Relaxed structures: Fm-3m Ag(100) on Fm-3m KH(100)

2 cells of Ag(100) on 1 of KH(100), with [010] along [011]; the film is strained by −2.6% and −2.6% in the plane and +3.5% along its normal. The learned potential PET-MAD placed the film on the substrate, for up to three pairs of terminations. DFT then relaxed up to 6 Å on each side of the interface, with the rest of the substrate held and the rest of the film rigid, and the same atoms of each slab alone.

The interface (12 Ag, 7 H and 7 K atoms), relaxed in r2SCAN+rVV10:
26
Lattice="3.9764 0 0 0 3.9764 0 0 0 43.2" pbc="T T F"
K 3.976 0 6.585
H 1.983 1.987 6.632
H 3.975 0.004 9.396
K 1.997 1.996 9.399
K 0 0 12.206
H 1.988 1.988 12.206
H 0 0 15.018
K 1.988 1.988 15.018
K 0 0 17.829
H 1.988 1.988 17.829
H 0.001 0.005 20.624
K 1.99 1.995 20.622
K 3.975 0.011 23.378
H 1.988 2.001 23.744
Ag 1.99 2.005 25.734
Ag 0.002 0.017 26.297
Ag 1.992 0.019 28.204
Ag 0.005 2.007 28.204
Ag 0.005 0.021 30.324
Ag 1.994 2.009 30.312
Ag 1.995 0.021 32.43
Ag 0.007 2.01 32.43
Ag 0.001 0.016 34.548
Ag 1.989 2.004 34.548
Ag 1.989 0.017 36.633
Ag 0.001 2.005 36.633

The slab of Fm-3m KH(100) alone (7 H and 7 K atoms), relaxed in r2SCAN+rVV10:
14
Lattice="3.9764 0 0 0 3.9764 0 0 0 30.24" pbc="T T F"
K 3.976 0 6.689
H 1.983 1.987 6.736
H 3.975 0.004 9.5
K 1.997 1.996 9.503
K 0 0 12.31
H 1.988 1.988 12.31
H 0 0 15.122
K 1.988 1.988 15.122
K 0 0 17.933
H 1.988 1.988 17.933
H 0.008 0.002 20.736
K 2.003 1.989 20.726
H 1.995 1.988 23.506
K 0.009 0.001 23.551

The strained slab of Fm-3m Ag(100) alone (12 Ag atoms), relaxed in r2SCAN+rVV10:
12
Lattice="3.9764 0 0 0 3.9764 0 0 0 24" pbc="T T F"
Ag 0.01 0.024 6.741
Ag 1.998 2.013 6.741
Ag 1.998 0.024 8.826
Ag 0.01 2.012 8.826
Ag 0.012 0.025 10.944
Ag 2 2.013 10.944
Ag 2.002 0.026 13.056
Ag 0.014 2.014 13.056
Ag 0.008 0.02 15.174
Ag 1.996 2.009 15.174
Ag 1.996 0.021 17.259
Ag 0.008 2.009 17.259
